Tetragonal BaAg2Cl8 from first principles

This crystal was built from BaAg2F8 (I422; itself a constructed crystal) by replacing F by Cl.

Structure relaxed by PBEsol in our DFT code. Also run on that structure: the hybrid HSE06 (our DFT code). Relaxed separately: the machine-learned potential SevenNet-l3i5 and MS0 (VASP).

Computing times, on virtual CPUs of a shared AMD EPYC server
Method | k-points | One run
PBEsol (our DFT code) | 6×6×6 | 72 s on 1 CPU
MS0 (VASP) | 6×6×6 | not given
r2SCAN (our DFT code) | 6×6×6 | 70 s on 1 CPU
N12-SX (VASP) | 3×3×3 | not given
HSE06 (our DFT code) | 2×2×2 | 54 s on 1 CPU
HSE06 (VASP) | 2×2×2 | not given
SevenNet-l3i5 | n/a | under 1 s on 1 CPU
One run is the wall time to compute the 11-atom cell from scratch, at fixed geometry with those k-points, plus any analysis of its bands, orbitals and charges, which differs between methods. Semilocal runs correct the energies, forces and stresses of HSE06 (our DFT code) and HSE06 (VASP) for a coarse k-mesh, and a single run's time leaves them out.

MS0 is the first meta-GGA “made simple”. MS0 typically makes a semiconductor's gap 0.6 eV too narrow. The HSE06 k-mesh is coarse, which can put its gap about 0.1 eV off.

The crystal is tetragonal (I422). Its primitive cell in POSCAR format:
BaAg2Cl8
1.0
-3.5022 3.5022 6.2914
3.5022 -3.5022 6.2914
3.5022 3.5022 -6.2914
Cl Ag Ba
8 2 1
Direct
0.2204 0.0546 0.5211
0.0546 0.5335 0.8342
0.5335 0.6993 0.4789
0.6993 0.2204 0.1658
0.7796 0.3007 0.8342
0.9454 0.7796 0.4789
0.4665 0.9454 0.1658
0.3007 0.4665 0.5211
0.75 0.25 0.5
0.25 0.75 0.5
0 0 0

Ba has 8 Cl at 3.12 Å; Ag has 4 Cl at 2.30 Å.

Property | Method and value
Band gap (eV) | PBEsol gives 0.64, HSE06 gives 1.68, MS0 gives 1.23
Formation energy (eV/atom) | PBEsol gives −0.916, SevenNet-l3i5 gives −0.848, MS0 gives −0.974
Volume per atom (Å³) | PBEsol gives 28.06, SevenNet-l3i5 gives 31.40, MS0 gives 29.85
Bulk modulus (GPa) | PBEsol gives 15
Harmonic-mean electron mass (m_e) | PBEsol gives 0.861, HSE06 gives 0.749, MS0 gives 1.008
Shear modulus (GPa) | PBEsol gives 2

In PBEsol the gap is indirect; the valence edge is mainly Cl p; the conduction edge is mainly Cl p and Ag d.

At 0 K, PBEsol finds no imaginary vibration at the zone centre, though r2SCAN in our DFT code finds almost no stiffness against one strain.